Relaxed crystal structures

CuAuTe2Se2 (P2/c), relaxed in r2SCAN+rVV10:
{"group": "P2/c", "cell": {"a": 8.333, "b": 4.324, "c": 9.708, "beta": 124.17}, "sites": [["Cu", "2e", 0, -0.012, 0.25], ["Au", "2b", 0.5, 0.5, 0], ["Te", "4g", 0.1861, 0.4301, 0.6904], ["Se", "4g", 0.2898, 0.106, 0.5231]]}

CuAuTe2Se2 (P21/m), relaxed in r2SCAN+rVV10:
{"group": "P2_1/m", "cell": {"a": 4.582, "b": 7.693, "c": 8.419, "beta": 94.22}, "sites": [["Au", "2a", 0, 0, 0], ["Cu", "2e", 0.4245, 0.25, 0.3361], ["Te", "2e", 0.6136, 0.25, 0.0591], ["Te", "2e", 0.5485, 0.25, 0.6328], ["Se", "4f", 0.0836, 0.0039, 0.3002]]}
